Relaxed structures from a DFT study of these cases:
- a Ge dangling bond (backed by two Ge and one O) with added F near the interface of Al2O3 on Ge(001)
- a Ge dangling bond (backed by two Ge and one O) near the interface of Al2O3 on Ge(001)

They can include metastable forms and reference structures, such as a clean host or a free molecule. Learned potentials proposed many of the starting structures, and made any amorphous part.

A periodic cell (Al52FGe96H3O90), relaxed in r2SCAN:
242
Lattice="11.3521 0 0 0 11.3521 0 0.9681 0.4424 29.8057" pbc="T T T"
O 8.52 8.751 0.09
Ge 5.02 10.576 0.42
Ge 2.063 1.955 0.525
Ge 4.397 4.227 0.48
Ge 7.481 1.425 0.684
Ge 10.596 4.883 0.729
Ge 1.078 6.543 0.812
Ge 7.462 7.448 0.839
Ge 9.879 9.712 0.875
Ge 3.364 0.327 1.894
Ge 5.983 2.942 1.914
Ge 0.305 3.043 1.915
Ge 3.086 5.748 1.949
Ge 5.836 8.809 1.977
Ge 8.858 5.863 2.103
Ge 0.249 8.481 2.067
Ge 8.782 0.074 2.186
Ge 1.765 10.134 3.213
Ge 4.475 7.266 3.329
Ge 10.292 1.567 3.383
Ge 7.348 4.42 3.365
Ge 4.648 1.606 3.498
Ge 1.77 4.318 3.459
Ge 7.344 10.014 3.538
Ge 10.2 7.244 3.618
Ge 0.377 0.153 4.771
Ge 8.814 2.992 4.777
Ge 5.948 5.871 4.775
Ge 3.097 8.701 4.756
Ge 5.998 0.147 4.906
Ge 3.176 2.962 4.899
Ge 0.331 5.764 4.863
Ge 8.786 8.664 4.968
Ge 4.575 4.446 6.248
Ge 10.231 4.383 6.244
Ge 1.715 7.263 6.229
Ge 4.533 10.073 6.236
Ge 10.269 10.126 6.244
Ge 1.748 1.54 6.281
Ge 7.432 1.583 6.267
Ge 7.36 7.218 6.299
Ge 3.162 0.127 7.688
Ge 8.86 0.18 7.681
Ge 0.299 2.983 7.658
Ge 5.995 3.014 7.659
Ge 8.825 5.805 7.67
Ge 3.15 5.858 7.654
Ge 0.298 8.668 7.656
Ge 5.956 8.678 7.67
Ge 4.583 1.576 9.091
Ge 10.256 1.598 9.103
Ge 1.726 4.423 9.073
Ge 7.427 4.395 9.09
Ge 10.234 7.245 9.094
Ge 4.556 7.264 9.082
Ge 1.724 10.073 9.069
Ge 7.407 10.098 9.077
Ge 6.011 5.851 10.445
Ge 0.348 0.18 10.46
Ge 6.033 0.191 10.524
Ge 3.116 2.971 10.496
Ge 8.823 2.986 10.528
Ge 11.675 5.839 10.525
Ge 3.129 8.668 10.483
Ge 8.815 8.674 10.506
Ge 4.586 4.427 11.809
Ge 10.246 10.176 11.84
Ge 10.275 4.372 11.933
Ge 7.383 7.236 11.921
Ge 4.541 10.107 11.854
Ge 1.709 1.548 11.974
Ge 7.451 1.588 12.011
Ge 1.727 7.302 11.954
Ge 5.956 3.075 13.305
Ge 3.214 5.818 13.257
Ge 8.848 5.802 13.303
Ge 5.921 8.695 13.264
Ge 11.668 8.855 13.289
Ge 11.563 2.87 13.432
Ge 3.166 11.47 13.363
Ge 8.973 11.543 13.409
Ge 1.854 4.267 14.607
Ge 10.195 7.417 14.586
Ge 7.385 10.108 14.595
Ge 4.674 1.511 14.713
Ge 4.547 7.265 14.731
Ge 7.483 4.341 14.777
Ge 1.69 10.197 14.897
Ge 10.141 1.65 15.154
Ge 0.608 6.096 15.553
Ge 6.468 0.504 15.97
Ge 6.296 6.076 15.98
Ge 8.571 8.596 16.045
Ge 3.135 2.78 16.129
Ge 2.872 8.431 16.114
Ge 7.934 2.491 16.392
Ge 0.571 0.443 16.561
O 1.688 7.073 16.648
O 7.523 7.226 16.666
O 1.76 1.929 17.094
F 11.063 5.684 17.104
O 6.382 3.141 17.372
O 9.115 9.488 17.413
H 5.957 11.527 17.362
O 3.575 9.192 17.486
O 3.603 3.558 17.644
O 5.791 5.854 17.706
O 8.688 2.299 18.078
O 11.682 11.002 18.074
O 6.477 9.126 18.174
Al 5.242 4.232 18.392
Al 0.754 6.594 18.432
Al 1.783 3.145 18.582
Al 6.589 7.332 18.564
Al 4.791 9.177 18.688
O 1.651 5.05 18.777
O 1.048 8.204 18.948
Al 7.026 2.393 18.984
O 11.371 3.02 19.034
Al 8.331 9.345 19.013
O 5.752 1.255 19.198
Al 11.64 9.711 19.316
O 8.112 7.556 19.423
O 10.659 6.114 19.489
Al 9.835 2.176 19.572
O 5.05 7.674 19.576
O 6.579 3.933 19.733
O 4.349 4.787 19.819
O 10.018 9.15 19.879
O 4.447 10.379 19.935
Al 11.144 4.515 20.132
O 7.666 10.625 20.059
O 2.483 2.999 20.207
Al 5.997 11.293 20.23
Al 2.68 4.94 20.294
O 8.062 1.848 20.363
Al 9.761 7.412 20.377
O 10.223 0.648 20.57
O 1.333 10.609 20.659
O 9.739 3.655 20.765
Al 5.59 4.411 21.137
O 2.925 6.583 21.064
Al 3.076 10.452 21.082
O 1.066 4.928 21.305
Al 4.504 7.481 21.262
Al 8.513 11.619 21.366
Al 11.603 0.373 21.633
Al 8.349 3.062 21.643
O 5.63 6.109 21.704
O 11.167 7.386 21.767
Al 2.696 2.376 21.853
Al 1.383 6.587 21.936
O 8.756 6.96 21.859
O 3.421 0.629 22.01
O 3.495 8.973 22.005
O 6.238 11.511 22.002
O 4.537 3.279 22.057
O 6.218 8.492 22.126
O 0.944 1.843 22.3
Al 7.046 6.959 22.303
O 7.218 4.178 22.356
O 8.759 1.615 22.599
O 8.473 10.299 22.693
Al 4.876 0.581 23.067
Al 10.027 7.087 23.082
Al 6.735 9.844 23.129
O 11.25 10.843 23.153
O 2.543 3.216 23.488
O 1.733 6.652 23.599
Al 4.263 3.44 23.807
Al 3.835 9.043 23.76
O 5.088 10.36 23.879
Al 0.869 2.655 24.035
O 7.357 6.412 23.974
Al 9.735 10.221 23.985
Al 7.084 4.555 24.116
O 10.373 5.762 24.244
O 9.975 8.432 24.208
O 4.806 1.813 24.316
Al 8.838 1.801 24.306
O 10.269 2.863 24.427
O 4.427 7.582 24.396
O 5.276 4.745 24.531
O 7.35 2.733 24.6
O 2.568 9.987 24.64
Al 1.027 10.877 24.554
Al 12.125 5.89 24.731
O 7.119 9.096 24.855
O 1.296 1.2 25.044
O 9.01 11.537 25.018
O 0.852 4.201 25.183
Al 9.924 4.372 25.397
Al 4.893 6.32 25.439
Al 7.633 7.444 25.388
O 11.208 10.041 25.597
O 8.144 4.688 25.685
Al 10.71 8.228 25.958
Al 5.159 1.455 26.057
O 12.011 6.949 26.149
O 6.562 11.713 26.197
Al 6.406 9.954 26.289
Al 7.289 3.223 26.355
O 9.033 7.612 26.432
Al 3.231 10.117 26.364
O 3.71 0.551 26.45
O 6.328 6.862 26.483
O 2.758 3.065 26.648
Al 2.11 1.411 26.739
O 3.764 5.852 26.72
O 5.634 2.966 26.837
Al 8.379 11.655 26.758
O 8.493 2.124 26.943
Al 0.907 3.808 26.959
O 2.749 8.48 26.966
O 4.865 9.58 26.977
O 10.443 4.025 27.055
O 1.689 10.947 27.231
Al 2.143 6.802 27.271
O 7.899 9.94 27.346
Al 11.258 10.551 27.443
O 11.933 2.135 27.488
Al 3.47 4.312 27.602
O 9.973 11.719 27.593
O 10.706 8.884 27.672
Al 10.136 2.251 27.774
O 1.776 5.053 27.868
Al 8.974 8.648 27.959
Al 6.393 6.808 28.288
Al 3.879 8.595 28.435
O 6.25 5.169 28.877
O 7.998 7.444 28.919
H 5.536 10.533 28.875
O 2.612 1.344 29.004
O 2.55 7.3 28.973
Al 2.135 11.025 28.998
O 5.245 7.771 29.083
H 10.978 5.053 29.163
O 11.769 10.785 29.307
O 9.625 2.59 29.443
O 3.96 3.758 29.366
O 3.29 9.898 29.463
O 7.323 0.746 29.664

A periodic cell (Al52FGe96H3O90), relaxed in HSE06:
242
Lattice="11.3521 0 0 0 11.3521 0 0.9681 0.4424 29.8057" pbc="T T T"
O 8.532 8.75 0.089
Ge 5.012 10.569 0.445
Ge 2.061 1.962 0.534
Ge 4.387 4.236 0.484
Ge 7.469 1.43 0.678
Ge 10.604 4.891 0.746
Ge 1.081 6.558 0.813
Ge 7.471 7.459 0.83
Ge 9.881 9.717 0.865
Ge 3.357 0.331 1.904
Ge 5.978 2.95 1.914
Ge 0.317 3.055 1.934
Ge 3.087 5.76 1.954
Ge 5.85 8.812 1.992
Ge 8.857 5.873 2.106
Ge 0.25 8.495 2.068
Ge 8.788 0.087 2.178
Ge 1.766 10.141 3.22
Ge 4.481 7.272 3.335
Ge 10.297 1.574 3.387
Ge 7.347 4.426 3.366
Ge 4.648 1.615 3.503
Ge 1.776 4.333 3.47
Ge 7.355 10.027 3.541
Ge 10.202 7.255 3.62
Ge 0.38 0.159 4.776
Ge 8.816 3 4.777
Ge 5.952 5.877 4.779
Ge 3.101 8.709 4.76
Ge 6.003 0.157 4.907
Ge 3.181 2.972 4.907
Ge 0.334 5.777 4.867
Ge 8.792 8.676 4.973
Ge 10.233 4.392 6.245
Ge 1.72 7.272 6.233
Ge 4.539 10.081 6.238
Ge 1.751 1.548 6.285
Ge 7.437 1.592 6.27
Ge 4.581 4.454 6.256
Ge 7.364 7.227 6.301
Ge 10.275 10.134 6.251
Ge 3.167 0.136 7.69
Ge 8.863 0.188 7.685
Ge 0.303 2.993 7.66
Ge 6.001 3.021 7.665
Ge 8.83 5.813 7.672
Ge 3.153 5.867 7.659
Ge 0.303 8.675 7.662
Ge 5.96 8.688 7.674
Ge 4.588 1.583 9.096
Ge 10.259 1.607 9.107
Ge 1.729 4.431 9.077
Ge 7.433 4.404 9.094
Ge 4.559 7.274 9.086
Ge 10.239 7.251 9.099
Ge 1.73 10.081 9.073
Ge 7.412 10.105 9.082
Ge 6.016 5.86 10.447
Ge 0.354 0.189 10.461
Ge 6.039 0.199 10.53
Ge 3.12 2.978 10.5
Ge 8.827 2.993 10.533
Ge 11.679 5.846 10.531
Ge 3.132 8.675 10.489
Ge 8.82 8.679 10.511
Ge 4.592 4.435 11.81
Ge 10.253 10.183 11.841
Ge 10.281 4.377 11.938
Ge 7.389 7.24 11.926
Ge 4.547 10.114 11.858
Ge 1.713 1.556 11.978
Ge 7.457 1.594 12.019
Ge 1.73 7.309 11.963
Ge 5.96 3.084 13.308
Ge 3.219 5.822 13.259
Ge 8.853 5.806 13.309
Ge 5.926 8.7 13.267
Ge 11.673 8.866 13.295
Ge 8.985 0.199 13.411
Ge 11.565 2.874 13.437
Ge 3.172 11.479 13.363
Ge 1.855 4.275 14.609
Ge 10.192 7.429 14.589
Ge 7.394 10.117 14.59
Ge 4.673 1.525 14.714
Ge 4.554 7.266 14.731
Ge 7.485 4.348 14.784
Ge 1.704 10.204 14.899
Ge 10.147 1.652 15.16
Ge 0.616 6.115 15.554
Ge 6.476 0.518 15.96
Ge 6.3 6.083 15.992
Ge 3.131 2.786 16.136
Ge 2.884 8.433 16.116
Ge 8.566 8.603 16.051
Ge 7.936 2.502 16.396
Ge 0.584 0.445 16.559
O 1.7 7.085 16.636
O 7.517 7.24 16.663
O 1.761 1.933 17.092
F 11.075 5.701 17.102
H 5.97 11.522 17.349
O 6.384 3.147 17.374
O 9.111 9.487 17.417
O 3.595 9.187 17.481
O 3.603 3.559 17.646
O 5.804 5.856 17.713
O 8.691 2.313 18.072
O 11.692 10.991 18.061
O 6.482 9.128 18.189
Al 5.247 4.232 18.398
Al 0.753 6.593 18.44
Al 1.786 3.149 18.586
Al 6.593 7.338 18.572
Al 4.797 9.177 18.693
O 1.653 5.051 18.776
O 1.047 8.202 18.941
Al 7.027 2.386 18.978
O 11.374 3.023 19.036
Al 8.342 9.34 19.018
O 5.775 1.227 19.178
Al 11.646 9.709 19.308
O 8.118 7.555 19.424
O 10.661 6.112 19.49
Al 9.835 2.182 19.573
O 5.053 7.676 19.578
O 6.567 3.915 19.739
O 4.349 4.791 19.819
O 10.028 9.144 19.877
O 4.453 10.376 19.938
Al 11.146 4.514 20.129
O 7.682 10.62 20.065
O 2.485 3.003 20.209
Al 6.012 11.28 20.227
Al 2.681 4.94 20.291
O 8.07 1.846 20.354
Al 9.766 7.41 20.379
O 10.233 0.655 20.571
O 1.341 10.607 20.655
O 9.736 3.657 20.756
Al 5.587 4.413 21.138
O 2.922 6.582 21.063
Al 3.083 10.451 21.083
O 1.068 4.926 21.297
Al 4.502 7.478 21.26
Al 8.524 11.622 21.362
Al 11.614 0.373 21.629
Al 8.345 3.063 21.632
O 5.63 6.111 21.701
O 11.164 7.374 21.765
Al 2.702 2.377 21.854
Al 1.38 6.578 21.933
O 8.755 6.966 21.861
O 3.427 0.629 22.004
O 3.5 8.972 22.007
O 6.239 11.502 21.998
O 4.535 3.282 22.056
O 6.22 8.489 22.129
O 0.956 1.839 22.3
O 7.218 4.184 22.344
Al 7.046 6.958 22.303
O 8.759 1.621 22.589
O 8.478 10.302 22.689
Al 4.879 0.575 23.06
Al 10.028 7.086 23.082
Al 6.74 9.844 23.121
O 11.264 10.843 23.149
O 2.549 3.21 23.489
O 1.722 6.643 23.593
Al 4.269 3.433 23.804
Al 3.845 9.042 23.762
O 5.094 10.358 23.874
Al 0.876 2.653 24.032
O 7.354 6.41 23.971
Al 9.746 10.221 23.969
Al 7.082 4.556 24.105
O 10.371 5.764 24.245
O 9.983 8.435 24.201
O 4.81 1.806 24.307
Al 8.846 1.803 24.296
O 10.278 2.862 24.411
O 4.419 7.578 24.403
O 5.274 4.742 24.53
O 7.354 2.734 24.569
O 2.579 9.994 24.639
Al 1.035 10.879 24.555
Al 12.118 5.892 24.731
O 7.115 9.091 24.847
O 1.3 1.202 25.041
O 9.023 11.534 24.996
O 0.851 4.203 25.176
Al 9.925 4.364 25.384
Al 4.887 6.316 25.443
Al 7.623 7.442 25.384
O 11.215 10.04 25.589
O 8.146 4.678 25.666
Al 10.705 8.232 25.947
Al 5.168 1.447 26.048
O 12.011 6.961 26.14
O 6.571 11.706 26.174
Al 7.298 3.207 26.321
Al 6.404 9.954 26.275
O 9.027 7.614 26.42
Al 3.233 10.129 26.362
O 3.709 0.565 26.453
O 6.324 6.86 26.483
Al 2.105 1.42 26.733
O 2.747 3.077 26.669
O 3.755 5.857 26.727
Al 8.388 11.645 26.725
O 5.661 2.943 26.823
O 8.513 2.113 26.887
Al 0.895 3.812 26.951
O 10.437 4.023 27.042
O 2.748 8.492 26.967
O 4.864 9.593 26.966
O 1.686 10.959 27.223
Al 2.136 6.82 27.269
O 7.899 9.942 27.328
Al 11.257 10.551 27.431
O 11.924 2.139 27.476
Al 3.43 4.336 27.622
O 9.971 11.715 27.579
O 10.694 8.888 27.656
Al 10.13 2.247 27.754
O 1.751 5.071 27.862
Al 8.966 8.649 27.94
Al 6.384 6.818 28.288
Al 3.873 8.606 28.431
O 6.243 5.19 28.896
O 7.99 7.461 28.917
H 5.533 10.512 28.903
O 2.584 1.355 29.026
O 2.544 7.308 28.972
Al 2.129 11.034 28.988
O 5.237 7.783 29.074
H 10.987 5.046 29.183
O 11.767 10.774 29.293
O 9.586 2.585 29.41
O 3.946 3.771 29.377
O 3.284 9.911 29.452
O 7.298 0.75 29.7

A periodic cell (Al52FGe96H4O90, charge -1), relaxed in r2SCAN:
243
Lattice="11.3521 0 0 0 11.3521 0 0.9681 0.4424 29.8057" pbc="T T T"
O 8.516 8.747 0.063
Ge 5.023 10.576 0.417
Ge 2.057 1.957 0.508
Ge 4.395 4.23 0.474
Ge 7.476 1.427 0.687
Ge 10.591 4.88 0.74
Ge 1.073 6.543 0.812
Ge 7.458 7.445 0.828
Ge 9.871 9.706 0.871
Ge 3.357 0.329 1.879
Ge 5.974 2.942 1.914
Ge 0.297 3.03 1.915
Ge 3.075 5.734 1.95
Ge 5.836 8.806 1.971
Ge 8.845 5.858 2.105
Ge 0.229 8.472 2.07
Ge 8.774 0.068 2.186
Ge 1.752 10.131 3.192
Ge 4.463 7.26 3.314
Ge 10.283 1.556 3.394
Ge 7.334 4.417 3.378
Ge 4.644 1.594 3.495
Ge 1.749 4.312 3.463
Ge 7.327 10.016 3.54
Ge 10.193 7.224 3.628
Ge 3.077 8.694 4.722
Ge 0.367 0.135 4.782
Ge 8.799 2.981 4.79
Ge 5.925 5.864 4.789
Ge 5.964 0.125 4.925
Ge 3.161 2.947 4.888
Ge 0.335 5.767 4.89
Ge 8.768 8.652 4.958
Ge 10.221 4.37 6.247
Ge 1.734 1.539 6.289
Ge 7.413 1.565 6.267
Ge 4.558 4.411 6.258
Ge 7.356 7.207 6.308
Ge 1.732 7.281 6.277
Ge 4.49 10.035 6.268
Ge 10.235 10.11 6.254
F 3.094 8.622 7.548
Ge 3.138 0.135 7.7
Ge 8.836 0.169 7.694
Ge 0.268 2.956 7.673
Ge 5.986 2.993 7.672
Ge 3.127 5.796 7.67
Ge 8.805 5.777 7.677
Ge 5.957 8.659 7.685
Ge 11.593 8.652 7.676
Ge 4.558 1.566 9.103
Ge 10.237 1.564 9.132
Ge 1.703 4.378 9.092
Ge 7.406 4.38 9.107
Ge 4.526 7.243 9.082
Ge 10.188 7.225 9.113
Ge 1.7 10.055 9.074
Ge 7.397 10.073 9.093
Ge 6 0.16 10.533
Ge 3.09 2.937 10.527
Ge 8.803 2.965 10.534
Ge 5.983 5.832 10.459
Ge 11.65 5.818 10.53
Ge 3.094 8.643 10.499
Ge 8.78 8.649 10.545
Ge 11.675 11.491 10.498
Ge 4.566 4.399 11.822
Ge 10.251 4.352 11.945
Ge 4.502 10.077 11.873
Ge 10.226 10.124 11.888
Ge 1.675 1.522 12.011
Ge 7.429 1.561 12.01
Ge 7.344 7.206 11.959
Ge 1.699 7.277 11.974
Ge 5.93 3.04 13.308
Ge 3.173 5.779 13.253
Ge 8.827 5.782 13.326
Ge 5.867 8.671 13.302
Ge 11.618 8.769 13.351
Ge 3.138 11.436 13.393
Ge 8.939 11.512 13.418
Ge 11.549 2.872 13.461
Ge 1.802 4.316 14.64
Ge 7.347 10.09 14.61
Ge 4.651 1.492 14.728
Ge 10.193 7.307 14.686
Ge 7.45 4.322 14.774
Ge 4.47 7.211 14.752
Ge 1.641 10.155 14.916
Ge 10.122 1.622 15.148
Ge 11.766 5.884 15.83
Ge 6.449 0.497 15.985
Ge 6.255 6.058 15.983
Ge 8.558 8.575 16.027
Ge 3.107 2.793 16.099
Ge 2.778 8.365 16.153
Ge 7.943 2.471 16.366
Ge 0.566 0.434 16.564
O 7.46 7.239 16.68
O 1.492 7.063 16.833
H 11.042 5.195 17.002
O 1.771 1.906 17.092
O 6.374 3.137 17.382
O 9.104 9.494 17.384
H 5.943 11.523 17.378
O 3.576 9.129 17.476
O 3.58 3.549 17.647
O 5.77 5.847 17.717
O 8.705 2.325 18.061
O 11.71 10.995 18.089
O 6.478 9.155 18.199
Al 5.247 4.222 18.391
Al 6.601 7.345 18.533
Al 1.844 3.139 18.566
Al 0.99 6.756 18.587
Al 4.784 9.176 18.687
O 1.682 5.084 18.815
Al 7.048 2.414 18.977
O 11.412 3.052 18.981
Al 8.344 9.368 18.986
O 5.769 1.29 19.24
O 1.269 8.319 19.208
O 10.749 6.204 19.332
O 8.136 7.572 19.391
Al 11.696 9.776 19.383
Al 9.866 2.216 19.531
O 5.059 7.675 19.573
O 6.615 3.958 19.733
O 4.365 4.768 19.828
O 10.06 9.161 19.839
O 4.457 10.393 19.928
Al 11.202 4.574 20.029
O 7.703 10.654 20.047
O 2.491 3.002 20.224
Al 6.021 11.295 20.221
O 8.106 1.883 20.348
Al 2.708 4.918 20.333
Al 9.782 7.431 20.325
O 10.262 0.692 20.555
O 9.768 3.735 20.681
O 1.357 10.695 20.697
Al 5.623 4.421 21.134
O 2.957 6.567 21.085
Al 3.095 10.472 21.087
O 1.059 4.959 21.287
Al 4.525 7.491 21.262
Al 8.545 11.661 21.35
Al 8.405 3.116 21.604
Al 11.617 0.437 21.653
O 5.651 6.12 21.7
O 11.166 7.375 21.721
O 8.774 6.966 21.813
Al 2.723 2.385 21.872
Al 1.395 6.609 21.925
O 3.448 0.648 22.018
O 3.51 8.985 22.001
O 6.265 11.519 21.997
O 4.57 3.291 22.064
O 6.247 8.509 22.108
O 0.965 1.892 22.324
O 7.263 4.209 22.342
Al 7.072 6.973 22.28
O 8.813 1.668 22.576
O 8.502 10.333 22.677
Al 4.906 0.596 23.065
Al 10.034 7.096 23.054
Al 6.761 9.864 23.112
O 11.268 10.886 23.157
O 2.576 3.246 23.496
O 1.718 6.699 23.589
Al 4.297 3.454 23.813
Al 3.848 9.06 23.759
O 5.107 10.37 23.866
O 7.397 6.435 23.951
Al 9.757 10.244 23.978
Al 0.898 2.686 24.053
Al 7.112 4.579 24.101
O 10.38 5.776 24.226
O 9.998 8.447 24.177
O 4.828 1.822 24.317
Al 8.861 1.828 24.289
O 10.291 2.887 24.432
O 4.437 7.589 24.375
O 5.305 4.768 24.523
O 7.369 2.756 24.578
O 2.581 10.01 24.635
Al 1.043 10.91 24.564
Al 12.128 5.916 24.723
O 7.139 9.113 24.835
O 9.019 11.561 25
O 1.316 1.229 25.058
O 0.873 4.231 25.18
Al 9.932 4.394 25.394
Al 4.9 6.337 25.434
Al 7.645 7.461 25.373
O 11.207 10.062 25.582
O 8.154 4.709 25.676
Al 10.716 8.249 25.942
Al 5.17 1.462 26.061
O 12.013 6.971 26.139
O 6.575 11.724 26.185
Al 7.299 3.237 26.337
Al 6.421 9.965 26.275
O 9.046 7.631 26.412
Al 3.24 10.135 26.364
O 3.72 0.568 26.457
O 6.34 6.875 26.463
O 2.763 3.087 26.655
O 3.766 5.87 26.709
Al 8.39 11.67 26.743
Al 2.125 1.432 26.777
O 5.65 2.976 26.82
O 8.506 2.142 26.921
O 4.875 9.585 26.942
Al 0.909 3.83 26.959
O 10.449 4.05 27.048
O 2.752 8.495 26.955
O 1.689 10.959 27.223
Al 2.139 6.824 27.27
O 7.916 9.951 27.325
Al 11.262 10.564 27.443
O 11.932 2.16 27.492
Al 3.466 4.34 27.61
O 9.981 11.736 27.58
O 10.715 8.896 27.655
Al 10.137 2.27 27.774
O 1.774 5.08 27.86
Al 8.984 8.658 27.957
Al 6.398 6.812 28.274
Al 3.878 8.599 28.429
O 6.234 5.174 28.857
O 8.001 7.444 28.895
H 5.551 10.533 28.868
O 2.611 1.351 28.968
O 2.546 7.316 28.968
Al 2.133 11.03 28.996
O 5.249 7.78 29.056
H 10.979 5.057 29.17
O 3.954 3.766 29.35
O 11.768 10.787 29.302
O 9.61 2.599 29.434
O 3.301 9.912 29.44
O 7.326 0.748 29.652
